Relaxed structures from a DFT study of the aqueous cleavage of the Ge-O bond of GeH2(SiH3)-OH (a cluster model of SiGe) by HF with H3O⁺; 3 further explicit waters, its parts already together

They can include metastable forms and fragments. Learned potentials proposed many of the starting structures.

The reactants' complex (1 F, 1 Ge, 16 H, 5 O and 1 Si atoms, charge +1, singlet), relaxed in B3LYP-D4 in a continuum of water:
24
pbc="F F F"
Si -1.599 1.751 -2.009
Ge -1.969 2.155 0.323
O -0.828 0.954 1.261
F -1.612 -1.322 1.519
O 2.214 -1.267 2.086
O 0.919 -1.406 -1.564
O 1.526 0.641 0.197
O 0.347 -2.508 0.789
H -1.697 0.291 -2.256
H -0.25 2.24 -2.381
H -2.637 2.474 -2.783
H -3.332 1.733 0.885
H -1.505 3.511 0.868
H -1.2 -0.031 1.379
H 1.958 1.431 -0.164
H 1.109 -2.117 1.345
H 2.195 -0.478 1.497
H 3.106 -1.638 1.996
H 0.17 -1.282 -2.171
H 1.613 -1.833 -2.093
H 0.104 0.879 0.865
H 1.388 0.024 -0.56
H -0.547 -2.013 1.115
H 0.526 -2.191 -0.146

The products' complex (1 F, 1 Ge, 16 H, 5 O and 1 Si atoms, charge +1, singlet), relaxed in B3LYP-D4 in a continuum of water:
24
pbc="F F F"
Si -1.764 1.408 1.307
Ge -2.212 0.469 -0.851
O 2.153 0.119 -0.605
F -1.556 -1.256 -0.76
O 1.114 2.476 -0.922
O 1.793 -0.698 1.772
O -0.408 -2.257 1.579
O 0.842 -1.502 -2.111
H -2.559 0.673 2.32
H -0.319 1.298 1.602
H -2.178 2.832 1.265
H -3.684 0.213 -1.208
H -1.418 1.029 -2.041
H 1.74 1.042 -0.726
H 0.987 -1.283 1.757
H 1.654 -0.536 -1.215
H 0.332 2.431 -1.496
H 1.722 3.084 -1.373
H 2.525 -1.267 2.058
H 2.014 -0.196 0.374
H -0.878 -1.979 0.769
H -1.052 -2.14 2.295
H 1.196 -2.405 -2.09
H -0.043 -1.556 -1.696

An intermediate (1 F, 1 Ge, 16 H, 5 O and 1 Si atoms, charge +1, singlet), relaxed in B3LYP-D4 in a continuum of water:
24
pbc="F F F"
Si 1.564 1.291 -0.435
Ge 0.798 0.508 1.689
O -0.899 2.237 1.475
F 2.023 -0.928 1.928
O 0.058 -2.141 -1.633
O 1.87 -2.733 -0.006
O -2.296 1.526 -0.789
O -1.979 -1.185 -0.537
H 1.845 2.746 -0.34
H 2.803 0.571 -0.82
H 0.522 1.061 -1.465
H 1.18 1.293 2.948
H -0.467 -0.344 1.811
H -1.454 2.086 0.672
H 1.944 -2.102 0.754
H -0.78 -1.701 -1.162
H 0.42 -1.505 -2.275
H -0.576 3.149 1.405
H 1.703 -3.604 0.387
H 0.81 -2.366 -0.928
H -1.862 1.872 -1.586
H -3.225 1.798 -0.868
H -1.913 -1.325 0.422
H -2.086 -0.206 -0.648

An intermediate (1 F, 1 Ge, 16 H, 5 O and 1 Si atoms, charge +1, singlet), relaxed in B3LYP-D4 in a continuum of water:
24
pbc="F F F"
Si 0.334 1.605 1.276
Ge 1.243 -0.602 1.376
O 0.141 -1.554 -0.002
F -3.28 0.384 -1.507
O 0.641 -0.64 -2.463
O -1.343 1.232 -2.665
O 2.606 0.394 3.141
O -2.402 -1.293 0.452
H -0.555 1.728 0.097
H 1.45 2.577 1.167
H -0.436 1.863 2.517
H 0.838 -1.542 2.511
H 2.573 -0.916 0.691
H -2.898 -2.125 0.398
H -2.454 0.749 -1.993
H 0.322 -1.249 -0.937
H 1.533 -0.258 -2.517
H 0.606 -1.307 -3.169
H -0.603 0.574 -2.61
H -1.016 2.026 -2.212
H 2.946 -0.291 3.739
H 3.398 0.844 2.803
H -0.861 -1.486 0.15
H -2.785 -0.714 -0.244
